Relaxed structures from a DFT study of these cases:
- W on In's site near the interface of amorphous Al2O3 on amorphous In3GaZn2O8
- W on In's site with added H near the interface of amorphous Al2O3 on amorphous In3GaZn2O8

They can include metastable forms and reference structures, such as a clean host or a free molecule. Learned potentials proposed many of the starting structures, and made any amorphous part.

A periodic cell (Al52Ga10HIn29O158WZn20, charge +2), relaxed in r2SCAN:
271
Lattice="11 0 0 0 11 0 0 0 26.1985" pbc="T T T"
O 0.307 10.052 0.219
O 7.514 9.454 0.271
In 8.208 3.517 0.371
O 5.415 7.112 0.381
In 2.528 3.715 0.622
Zn 3.575 0.322 0.734
Zn 6.889 0.231 0.765
O 9.161 5.197 0.967
Ga 5.684 5.269 0.973
O 5.997 3.23 1.106
In 3.415 7.439 1.111
In 9.385 9.106 1.081
O 1.284 7.721 1.158
O 3.821 5.196 1.404
In 0.051 6.011 1.406
Zn 0.038 2.383 1.623
O 9.168 2.238 1.671
O 3.259 9.663 1.726
O 3.291 2.015 1.896
Zn 1.322 9.718 1.963
O 1.018 3.95 2.271
O 5.845 0.123 2.412
O 9.454 7.477 2.399
O 0.864 0.773 2.579
O 8.867 10.51 2.585
In 5.342 2.136 2.748
O 6.486 5.704 2.672
Zn 8.426 5.732 2.689
O 3.952 7.258 3.154
Zn 4.121 5.171 3.398
Ga 10.325 0.078 3.546
Ga 2.345 1.532 3.472
Zn 8.876 2.741 3.492
O 0.575 6.494 3.614
In 4.276 9.465 3.555
O 0.256 9.429 3.657
O 7.166 1.981 3.91
O 9.429 4.523 3.989
Ga 10.214 7.728 4.103
In 7.27 10.718 4.12
O 4.709 3.508 4.189
O 6.146 8.949 4.211
O 3.542 0.357 4.292
In 0.645 4.42 4.318
Zn 2.314 7.106 4.274
In 6.398 6.903 4.533
O 10.052 1.539 4.59
O 2.662 5.274 4.821
O 1.784 2.557 4.91
O 8.536 7.147 4.989
O 2.934 8.697 5.217
Zn 1.18 9.493 5.412
O 8.881 10.205 5.542
In 6.329 2.884 5.6
O 6.848 4.999 5.645
O 10.851 8.093 5.91
Zn 4.341 0.497 6.04
O 6.379 0.524 5.989
In 8.955 5.035 6.029
In 3.169 3.861 6.167
O 0.095 4.847 6.317
O 5.18 6.927 6.251
In 9.168 1.093 6.451
Zn 1.212 1.558 6.555
O 4.549 2.369 6.635
O 8.146 2.997 6.751
In 8.882 8.432 6.777
O 1.224 10.627 6.931
Zn 0.388 6.572 7.085
In 3.866 8.218 7.087
Zn 5.892 5.48 7.301
O 10.643 1.95 7.553
O 9.35 6.472 7.642
O 4.351 10.262 7.6
O 2.153 2.848 7.758
O 1.772 7.751 7.941
O 7.21 8.802 7.945
In 6.449 10.817 8.009
O 4.203 4.717 8.072
Ga 0.928 9.453 8.291
O 8.366 0.606 8.369
In 4.041 2.568 8.72
In 7.807 2.828 8.836
O 10.19 9.205 8.943
O 5.986 1.758 9.006
O 6.855 4.924 8.955
In 0.423 3.087 9.061
O 4.406 7.908 9.163
Zn 8.7 5.677 9.256
O 9.488 3.916 9.718
In 6.595 8.078 9.768
In 3.945 10.029 9.782
Zn 2.281 7.505 9.905
O 1.837 9.658 9.92
O 3.345 1.031 9.955
In 4.754 5.37 10.008
In 9.369 0.092 10.088
O 6.065 10.094 10.194
O 10.903 1.428 10.41
O 1.822 3.847 10.427
O 8.543 7.208 10.547
Zn 1.578 0.55 10.63
Ga 10.178 8.132 10.557
O 0.524 6.924 10.696
O 4.626 3.379 10.757
O 8.005 1.71 10.873
Zn 6.023 1.96 11.03
O 3.242 6.369 11.179
O 6.032 6.609 11.191
Ga 3.007 2.913 11.605
O 9.851 9.661 11.609
In 9.322 2.972 11.758
In 1.414 5.365 11.915
O 3.954 9.396 12.025
Zn 7.779 6.182 12.082
Zn 5.65 10.434 12.149
O 2.236 1.379 12.312
O 10.968 3.677 12.604
In 4.596 7.323 12.63
O 5.505 1.198 12.741
O 8.068 4.443 12.735
O 6.877 9.146 12.832
O 2.865 4.144 12.961
O 10.249 0.951 13.357
Ga 10.385 10.023 13.376
Ga 1.007 1.592 13.622
In 2.595 9.519 13.618
O 0.611 8.639 13.678
O 0.643 5.788 13.856
O 8.116 7.13 13.914
O 3.108 7.477 14.035
Ga 5.978 1.931 14.331
O 5.721 3.756 14.284
Al 10.924 4.259 14.269
Al 7.578 4.107 14.43
W 6.837 8.266 14.38
O 1.439 0.006 14.542
O 7.822 2.291 14.508
Zn 3.883 4.331 14.487
Al 0.754 7.225 14.805
O 0.877 2.895 14.877
O 9.325 10.008 14.898
H 7.459 10.444 14.959
O 9.448 4.477 15.248
O 6.544 10.168 15.156
In 9.335 1.147 15.394
O 7.197 5.438 15.612
O 10.215 7.298 15.722
O 3.113 9.381 15.713
O 3.993 5.772 15.909
Al 3.496 7.604 15.882
O 5.599 7.677 15.86
O 5.306 1.497 16.032
Al 8.834 6.182 16.025
O 1.819 6.86 16.17
O 3.01 3.526 16.314
Al 9.733 8.927 16.256
Al 1.858 10.503 16.277
Al 5.655 5.753 16.48
O 8.049 8.155 16.493
Al 1.267 2.648 16.657
Al 2.32 5.219 16.737
Al 6.225 0.191 16.882
O 8.025 0.355 16.895
O 2.072 1.113 16.887
O 10.453 2.097 16.866
O 0.28 9.695 16.887
Al 4.5 2.809 17.036
O 0.654 4.381 17.017
Al 9.826 3.788 17.262
O 5.637 4.131 17.35
Al 6.524 8.21 17.486
O 5.484 9.735 17.497
O 8.12 3.02 17.589
O 8.924 5.354 17.626
O 3.791 7.69 17.854
Al 7.278 4.514 18.031
O 6.507 6.391 17.976
O 2.557 10.203 18.194
Al 8.018 1.437 18.301
Al 4.038 9.332 18.39
O 4.04 2.022 18.505
O 2.529 5.318 18.49
Al 0.811 9.595 18.648
O 6.354 0.972 18.656
O 1.405 2.607 18.736
Al 2.47 1.078 18.757
O 10.184 3.557 19.122
Al 1.082 4.398 19.127
Al 2.729 6.948 19.08
O 1.332 8.003 19.226
O 6.828 8.481 19.237
O 10.124 9.11 19.242
O 9.253 0.967 19.447
O 0.746 0.243 19.472
Al 10.832 1.903 19.453
O 0.043 5.791 19.494
Al 7.182 6.766 19.705
O 7.489 4.712 19.812
Al 5.043 1.514 19.902
Al 9.414 5.063 19.91
Al 10.621 7.461 19.935
O 8.886 6.821 20.065
O 4.471 9.348 20.126
Al 9.392 10.361 20.225
O 3.304 0.79 20.44
Al 6.258 9.694 20.445
O 3.454 6.732 20.687
O 5.873 2.812 20.928
O 1.79 4.279 20.907
O 5.949 6.317 20.9
O 7.911 10.067 21.018
O 5.736 0.349 21.151
O 0.375 1.921 21.203
Al 6.155 4.567 21.259
Al 0.857 0.209 21.396
Al 3.615 10.284 21.448
O 1.884 9.773 21.469
O 9.8 4.636 21.606
Al 2.873 5.427 21.697
O 0.051 7.444 21.663
O 10.303 10.453 21.711
Al 4.862 7.443 21.768
O 6.131 8.727 22.032
Al 1.284 3.072 22.085
Al 6.52 1.638 22.215
O 4.312 4.529 22.252
Al 1.596 8.15 22.39
Al 0.033 5.757 22.515
O 3.507 8.441 22.593
O 8.149 2.292 22.663
Al 7.556 9.556 22.666
O 7.143 4.819 22.794
O 1.819 6.307 22.811
O 2.671 2.371 22.982
Al 8.793 4.1 22.964
O 3.973 10.936 23.175
O 0.58 4.042 23.33
O 0.945 0.398 23.372
Al 10.418 10.023 23.407
O 7.009 0.074 23.508
Al 4.088 3.285 23.468
O 8.958 8.901 23.495
O 5.525 2.255 23.632
O 5.037 6.712 23.563
Al 2.591 0.795 23.799
O 9.727 5.859 23.762
O 0.692 8.819 23.874
Al 6.454 5.804 24.108
Al 8.525 1.519 24.239
Al 4.058 8.053 24.221
Al 5.375 10.898 24.284
Al 9.18 7.363 24.42
O 9.8 0.328 24.574
O 9.311 3.333 24.6
O 7.453 7.131 24.785
O 5.318 9.187 24.819
Al 0.039 3.821 24.967
O 3.954 3.353 25.253
O 2.748 8.003 25.348
Al 0.499 0.579 25.358
O 6.408 4.632 25.445
O 2.322 0.514 25.482
Al 5.645 2.598 25.545
O 7.408 1.795 25.611
Al 0.946 8.393 25.626
O 5.147 0.78 25.821
O 10.199 7.739 25.805
Al 6.482 8.246 25.787
O 0.484 2.308 25.859
O 0.966 4.94 25.97

A periodic cell (Al52Ga10HIn29O158WZn20, charge +2), relaxed in r2SCAN:
271
Lattice="11 0 0 0 11 0 0 0 26.1985" pbc="T T T"
O 0.315 10.059 0.221
O 7.523 9.466 0.261
In 8.224 3.508 0.409
O 5.526 7.151 0.615
In 2.55 3.744 0.657
Zn 6.902 0.228 0.8
Zn 3.569 0.338 0.77
O 9.217 5.171 1.016
Ga 5.724 5.268 1.048
In 3.458 7.454 1.109
In 9.387 9.106 1.081
O 5.969 3.192 1.159
O 1.308 7.728 1.168
O 3.849 5.214 1.435
In 0.084 6.02 1.422
Zn 0.048 2.411 1.633
O 9.179 2.228 1.71
O 3.269 9.673 1.746
O 3.297 2.028 1.929
Zn 1.332 9.707 1.965
O 1.041 3.965 2.292
O 9.467 7.486 2.413
O 5.854 0.109 2.45
O 0.87 0.781 2.577
O 8.872 10.505 2.595
Zn 8.461 5.733 2.715
In 5.332 2.122 2.803
O 6.525 5.633 2.765
O 3.958 7.271 3.175
Zn 4.132 5.191 3.424
Ga 10.337 0.089 3.532
Ga 2.343 1.527 3.483
Zn 8.887 2.746 3.523
O 0.59 6.505 3.635
In 4.306 9.467 3.56
O 0.269 9.439 3.668
O 7.176 1.984 3.936
O 9.459 4.518 4.025
Ga 10.231 7.742 4.114
In 7.288 10.71 4.138
O 4.713 3.526 4.239
O 3.561 0.368 4.302
In 0.664 4.432 4.342
Zn 2.329 7.125 4.286
O 6.164 8.943 4.251
O 10.069 1.53 4.604
In 6.42 6.897 4.561
O 2.669 5.293 4.848
O 1.795 2.56 4.917
O 8.562 7.143 5.007
O 2.961 8.712 5.238
Zn 1.203 9.502 5.413
In 6.36 2.892 5.626
O 8.893 10.196 5.563
O 6.877 5.001 5.697
O 10.879 8.101 5.926
Zn 4.359 0.497 6.049
O 6.394 0.519 5.996
In 3.212 3.846 6.14
In 8.983 5.039 6.053
O 5.209 6.935 6.287
O 0.12 4.841 6.354
In 9.199 1.082 6.463
Zn 1.243 1.554 6.556
O 4.581 2.364 6.652
O 8.183 2.988 6.768
In 8.903 8.429 6.785
O 1.274 10.626 6.94
Zn 0.424 6.577 7.091
In 3.894 8.237 7.102
Zn 5.914 5.488 7.336
O 10.68 1.913 7.575
O 4.371 10.284 7.629
O 2.182 2.857 7.745
O 9.383 6.484 7.658
O 1.806 7.752 7.958
O 7.235 8.802 7.96
In 6.477 10.817 8.004
O 4.238 4.72 8.109
Ga 0.972 9.454 8.298
O 8.395 0.591 8.377
In 4.062 2.587 8.72
In 7.838 2.821 8.845
O 6.006 1.759 8.989
In 0.455 3.1 9.042
O 6.893 4.93 8.994
O 10.238 9.219 8.97
O 4.421 7.946 9.193
Zn 8.744 5.681 9.265
O 9.525 3.914 9.711
In 6.625 8.1 9.784
In 3.979 10.071 9.81
Zn 2.371 7.495 9.904
O 1.877 9.678 9.93
O 3.354 1.081 9.998
In 4.817 5.342 10.048
In 9.405 0.076 10.095
O 6.098 10.114 10.211
O 10.913 1.449 10.425
O 1.86 3.836 10.415
O 8.614 7.238 10.547
Zn 1.575 0.541 10.63
Ga 10.262 8.154 10.579
O 0.602 6.937 10.718
O 4.668 3.363 10.784
O 8.024 1.678 10.857
Zn 6.042 1.908 10.993
O 3.309 6.356 11.209
O 6.076 6.631 11.205
Ga 3.031 2.856 11.574
In 9.363 2.922 11.73
O 9.987 9.687 11.652
In 1.471 5.356 11.909
Zn 7.827 6.169 12.009
O 3.988 9.405 12.042
Zn 5.76 10.361 12.191
O 2.225 1.35 12.329
O 0.016 3.634 12.578
O 8.032 4.409 12.6
In 4.66 7.359 12.643
O 5.506 1.148 12.693
O 7.018 9.016 12.752
O 2.847 4.082 12.951
O 10.155 1.042 13.333
Ga 10.525 10.119 13.436
Ga 0.928 1.665 13.544
H 9.134 7.731 13.518
In 2.571 9.459 13.58
O 0.584 8.553 13.705
O 8.379 7.216 13.838
O 0.638 5.77 13.859
O 3.151 7.442 14.031
Ga 5.928 1.992 14.226
O 5.691 3.81 14.197
Al 10.915 4.237 14.229
Al 7.551 4.148 14.3
Zn 3.864 4.407 14.441
W 6.836 8.399 14.443
O 1.253 10.943 14.429
O 7.747 2.339 14.492
Al 0.719 7.183 14.849
O 0.868 2.898 14.866
O 6.248 10.048 14.916
O 9.371 9.999 14.883
O 9.366 4.493 15.036
In 9.171 1.097 15.353
O 7.159 5.616 15.367
O 3.023 9.378 15.672
O 10.173 7.262 15.797
O 5.247 1.478 15.918
O 3.99 5.749 15.912
Al 8.861 6.033 15.904
Al 3.498 7.594 15.869
O 5.555 7.674 15.888
O 1.814 6.825 16.176
Al 1.757 10.488 16.207
O 2.983 3.497 16.311
Al 9.691 8.923 16.251
Al 6.104 0.003 16.445
Al 5.689 5.785 16.417
O 7.939 8.309 16.393
Al 1.203 2.62 16.628
Al 2.292 5.165 16.709
O 7.793 0.333 16.838
O 2.026 1.085 16.825
O 10.361 2.056 16.792
O 0.234 9.692 16.886
Al 4.499 2.799 16.967
O 0.582 4.333 17.015
O 5.682 4.119 17.23
Al 9.754 3.639 17.396
O 5.425 9.76 17.446
O 8.818 5.193 17.492
Al 6.482 8.22 17.483
O 8.017 2.874 17.802
O 3.755 7.71 17.828
O 6.519 6.397 17.949
Al 7.227 4.433 18.104
O 2.536 10.214 18.193
Al 7.874 1.234 18.376
O 4.151 1.95 18.439
Al 4.007 9.344 18.383
O 2.487 5.283 18.454
Al 0.773 9.609 18.64
Al 2.482 1.066 18.709
O 1.388 2.569 18.707
Al 2.633 6.937 18.97
O 6.405 0.595 19.129
Al 1.056 4.373 19.128
O 10.169 3.512 19.185
O 1.265 7.998 19.152
O 6.826 8.535 19.215
O 10.086 9.101 19.241
O 9.28 0.89 19.38
O 0.755 0.216 19.506
Al 10.835 1.85 19.503
O 10.991 5.764 19.46
Al 7.16 6.797 19.701
O 7.456 4.752 19.85
Al 10.606 7.45 19.918
Al 5.013 1.528 19.979
Al 9.386 5.051 19.982
O 8.87 6.817 20.043
O 4.482 9.329 20.14
Al 6.327 9.969 20.29
Al 9.419 10.35 20.265
O 3.282 0.862 20.405
O 3.367 6.778 20.557
O 1.791 4.295 20.895
O 5.866 6.384 20.857
O 5.865 2.826 20.957
O 7.913 10.224 21.068
O 0.414 1.909 21.228
Al 6.067 4.63 21.329
Al 4.77 7.751 21.321
Al 0.917 0.195 21.446
O 5.511 0.354 21.368
O 2.018 9.81 21.525
Al 3.738 10.46 21.496
O 9.789 4.636 21.646
O 0.089 7.44 21.63
Al 2.885 5.489 21.654
O 10.372 10.408 21.72
O 6.129 8.775 21.944
Al 1.315 3.088 22.099
O 4.307 4.568 22.204
Al 6.46 1.664 22.311
Al 1.641 8.16 22.395
Al 0.052 5.764 22.543
O 3.571 8.289 22.588
O 8.12 2.286 22.693
Al 7.5 9.574 22.661
O 7.126 4.852 22.823
O 1.829 6.305 22.805
O 2.713 2.412 23.006
Al 8.76 4.085 22.983
O 0.59 4.046 23.34
O 3.928 10.909 23.296
O 0.965 0.426 23.407
Al 10.402 10.006 23.424
Al 4.09 3.396 23.522
O 8.928 8.905 23.473
O 6.959 0.079 23.555
O 5.533 2.379 23.686
O 9.761 5.884 23.784
Al 2.595 0.856 23.876
O 0.695 8.815 23.865
O 4.946 6.433 24.051
Al 6.493 5.759 24.233
Al 4.083 7.9 24.218
Al 8.512 1.516 24.271
Al 9.189 7.382 24.428
Al 5.353 10.795 24.358
O 9.79 0.319 24.571
O 9.297 3.346 24.605
O 7.492 7.113 24.843
O 5.33 9.089 24.82
Al 0.029 3.841 24.977
O 3.964 3.383 25.306
Al 0.481 0.597 25.375
O 2.761 8.033 25.353
O 2.299 0.6 25.552
Al 5.645 2.583 25.594
O 6.543 4.597 25.571
Al 0.968 8.402 25.63
O 7.415 1.777 25.656
O 5.143 0.757 25.841
O 10.215 7.762 25.806
Al 6.497 8.21 25.833
O 0.417 2.321 25.869
O 0.985 4.942 25.98

A periodic cell (Al52Ga10HIn29O158WZn20, charge +2), relaxed in r2SCAN:
271
Lattice="11 0 0 0 11 0 0 0 26.1985" pbc="T T T"
O 0.329 10.05 0.227
O 7.536 9.462 0.25
In 8.226 3.512 0.416
In 2.549 3.738 0.644
O 5.537 7.139 0.613
Zn 6.941 0.223 0.833
Zn 3.596 0.326 0.79
O 9.225 5.176 1.01
Ga 5.721 5.254 1.047
In 3.472 7.447 1.111
In 9.393 9.106 1.08
O 5.971 3.185 1.161
O 1.324 7.72 1.181
O 3.845 5.21 1.421
In 0.086 6.024 1.431
Zn 0.043 2.445 1.635
O 9.18 2.235 1.719
O 3.265 9.661 1.747
O 3.282 2.036 1.914
Zn 1.331 9.7 1.974
O 1.036 3.989 2.295
O 5.832 0.111 2.441
O 9.428 7.498 2.417
O 0.851 0.795 2.551
O 8.829 10.528 2.563
Zn 8.445 5.743 2.699
In 5.312 2.122 2.798
O 6.516 5.62 2.757
O 3.951 7.254 3.181
Zn 4.094 5.184 3.412
Ga 10.308 0.117 3.477
Ga 2.315 1.548 3.463
Zn 8.855 2.754 3.528
O 0.538 6.52 3.64
O 0.215 9.454 3.64
In 4.273 9.466 3.573
O 7.15 1.986 3.933
O 9.426 4.526 4.017
Ga 10.169 7.755 4.126
In 7.248 10.711 4.138
O 4.673 3.524 4.221
O 6.133 8.941 4.237
O 3.522 0.379 4.27
In 0.62 4.444 4.341
Zn 2.288 7.13 4.256
In 6.374 6.893 4.541
O 10.039 1.52 4.591
O 2.625 5.304 4.828
O 1.754 2.572 4.895
O 8.506 7.146 5.014
O 2.907 8.715 5.205
Zn 1.149 9.506 5.378
In 6.31 2.893 5.619
O 8.809 10.184 5.577
O 6.817 5.002 5.688
O 10.81 8.124 5.923
Zn 4.286 0.528 6.024
O 6.322 0.535 5.974
In 8.926 5.051 6.04
In 3.161 3.87 6.128
O 5.169 6.955 6.273
In 9.144 1.076 6.438
O 0.067 4.84 6.354
Zn 1.19 1.559 6.519
O 4.519 2.388 6.638
O 8.152 2.997 6.731
In 8.821 8.436 6.826
O 1.229 10.635 6.895
Zn 0.356 6.586 7.073
In 3.827 8.227 7.081
Zn 5.852 5.502 7.322
O 10.634 1.867 7.565
O 9.32 6.483 7.649
O 4.279 10.285 7.555
O 2.114 2.885 7.707
O 1.74 7.764 7.919
In 6.382 10.828 7.982
O 4.16 4.763 8.095
O 7.173 8.822 8.052
Ga 0.878 9.457 8.234
O 8.301 0.618 8.338
In 3.987 2.631 8.708
In 7.772 2.836 8.8
O 5.935 1.805 8.943
O 10.139 9.199 8.879
In 0.398 3.111 8.988
O 6.818 4.899 8.968
Zn 8.623 5.698 9.245
O 4.308 7.983 9.194
O 9.482 3.941 9.652
In 3.825 10.106 9.696
O 3.244 1.113 9.94
Zn 2.292 7.525 9.873
In 6.528 8.216 9.927
O 1.739 9.711 9.881
In 9.319 0.089 10.026
In 4.779 5.364 10.033
O 5.899 10.242 10.123
O 10.809 1.464 10.39
O 1.812 3.79 10.398
O 8.501 7.22 10.519
Ga 10.145 8.108 10.48
Zn 1.475 0.579 10.599
O 0.522 6.933 10.655
O 7.966 1.719 10.832
O 4.6 3.384 10.755
Zn 5.999 1.955 10.947
O 3.219 6.356 11.178
O 5.97 6.633 11.229
O 9.775 9.639 11.529
Ga 3.001 2.832 11.598
In 9.347 2.977 11.633
In 1.432 5.318 11.823
O 3.809 9.4 12.002
Zn 7.758 6.236 12.085
Zn 5.46 10.499 12.105
O 2.199 1.29 12.3
O 6.775 9.133 12.383
O 5.337 1.272 12.649
O 0.044 3.434 12.563
O 8.114 4.455 12.61
In 4.445 7.361 12.646
O 2.84 4.096 12.953
Ga 10.22 9.954 13.301
O 10.214 0.854 13.366
Ga 0.956 1.538 13.589
In 2.477 9.568 13.571
O 0.522 5.715 13.707
O 0.494 8.661 13.667
O 8.058 7.368 13.757
O 2.752 7.449 13.977
W 6.733 8.511 14.095
Ga 5.909 1.987 14.202
O 5.75 3.813 14.171
Al 10.982 4.123 14.159
Al 7.607 4.073 14.276
O 7.758 2.255 14.428
Zn 3.927 4.468 14.419
O 1.497 0.038 14.616
Al 0.84 7.153 14.604
O 6.342 10.227 14.775
O 0.938 2.831 14.877
O 9.337 9.925 14.924
O 9.489 4.29 15.054
In 9.184 1.038 15.32
O 7.375 5.441 15.434
O 4.294 6.013 15.621
O 10.174 7.194 15.681
O 3.142 9.307 15.669
Al 3.332 7.523 15.838
O 6.207 7.747 15.812
O 5.252 1.536 15.933
Al 9.066 5.812 15.902
O 1.759 6.656 16.108
Al 9.956 8.87 16.212
Al 6.087 0.015 16.346
O 3.081 3.649 16.262
Al 5.898 5.901 16.326
Al 1.959 10.492 16.297
Al 1.164 2.523 16.634
O 10.378 1.943 16.817
Al 2.106 5.066 16.77
O 7.773 0.356 16.855
O 2.163 1.125 16.905
O 0.419 9.644 16.904
Al 4.551 2.902 16.984
O 0.544 4.223 17.029
O 8.404 8.901 17.123
H 8.223 9.9 17.099
O 5.716 4.242 17.229
Al 9.772 3.529 17.446
O 5.529 9.729 17.398
O 8.946 5.133 17.544
Al 6.732 8.297 17.526
O 8.021 2.859 17.818
O 3.778 7.656 17.762
O 6.714 6.47 17.916
Al 7.281 4.465 18.08
O 2.656 10.202 18.189
Al 4.116 9.282 18.35
Al 7.88 1.228 18.419
O 4.218 2.052 18.475
O 2.47 5.246 18.464
Al 2.565 1.096 18.747
Al 0.875 9.585 18.688
O 1.418 2.559 18.754
Al 2.711 6.892 18.971
O 6.43 0.571 19.172
O 10.191 3.455 19.233
Al 1.086 4.323 19.234
O 1.35 7.951 19.152
O 6.806 8.525 19.304
O 10.223 9.094 19.341
O 9.316 0.841 19.381
O 0.843 0.207 19.523
Al 10.878 1.802 19.538
O 0.033 5.726 19.492
Al 7.212 6.797 19.728
O 7.491 4.757 19.839
Al 10.672 7.426 19.941
Al 5.066 1.539 19.997
Al 9.413 5.035 19.984
O 8.925 6.814 20.049
O 4.505 9.309 20.143
Al 6.347 9.965 20.346
Al 9.454 10.315 20.301
O 3.351 0.864 20.41
O 3.437 6.728 20.555
O 1.839 4.268 20.943
O 5.919 6.373 20.88
O 5.929 2.815 20.979
O 7.946 10.206 21.103
O 0.449 1.888 21.259
Al 6.111 4.618 21.34
Al 4.814 7.738 21.332
O 5.543 0.347 21.402
Al 0.945 0.177 21.485
O 2.052 9.802 21.538
Al 3.771 10.451 21.502
O 9.813 4.629 21.658
Al 2.935 5.475 21.685
O 0.138 7.417 21.653
O 10.394 10.416 21.759
O 6.144 8.779 21.988
Al 1.348 3.06 22.142
O 4.353 4.542 22.215
Al 6.498 1.649 22.334
Al 1.674 8.145 22.42
Al 0.086 5.746 22.564
O 3.593 8.263 22.587
O 8.158 2.265 22.709
Al 7.53 9.56 22.697
O 7.163 4.837 22.834
O 1.87 6.284 22.826
O 2.749 2.389 23.027
Al 8.79 4.062 22.993
O 3.952 10.886 23.31
O 0.998 0.415 23.433
O 0.61 4.03 23.358
Al 4.127 3.376 23.534
O 8.961 8.89 23.498
Al 10.428 9.998 23.458
O 6.995 0.069 23.584
O 5.566 2.362 23.702
O 9.801 5.869 23.808
Al 2.629 0.835 23.904
O 0.723 8.803 23.881
O 4.973 6.421 24.041
Al 6.518 5.747 24.237
Al 4.106 7.884 24.223
Al 8.532 1.5 24.295
Al 9.215 7.363 24.447
Al 5.38 10.779 24.373
O 9.818 0.315 24.598
O 9.312 3.337 24.622
O 7.514 7.101 24.849
O 5.347 9.073 24.828
Al 0.034 3.851 24.992
O 3.985 3.373 25.311
Al 0.507 0.598 25.4
O 2.78 8.017 25.356
O 2.32 0.591 25.577
Al 5.659 2.561 25.608
O 6.557 4.59 25.577
Al 0.99 8.391 25.644
O 7.433 1.766 25.677
O 5.157 0.745 25.848
O 10.237 7.75 25.824
Al 6.514 8.196 25.839
O 0.447 2.33 25.879
O 0.994 4.954 25.983
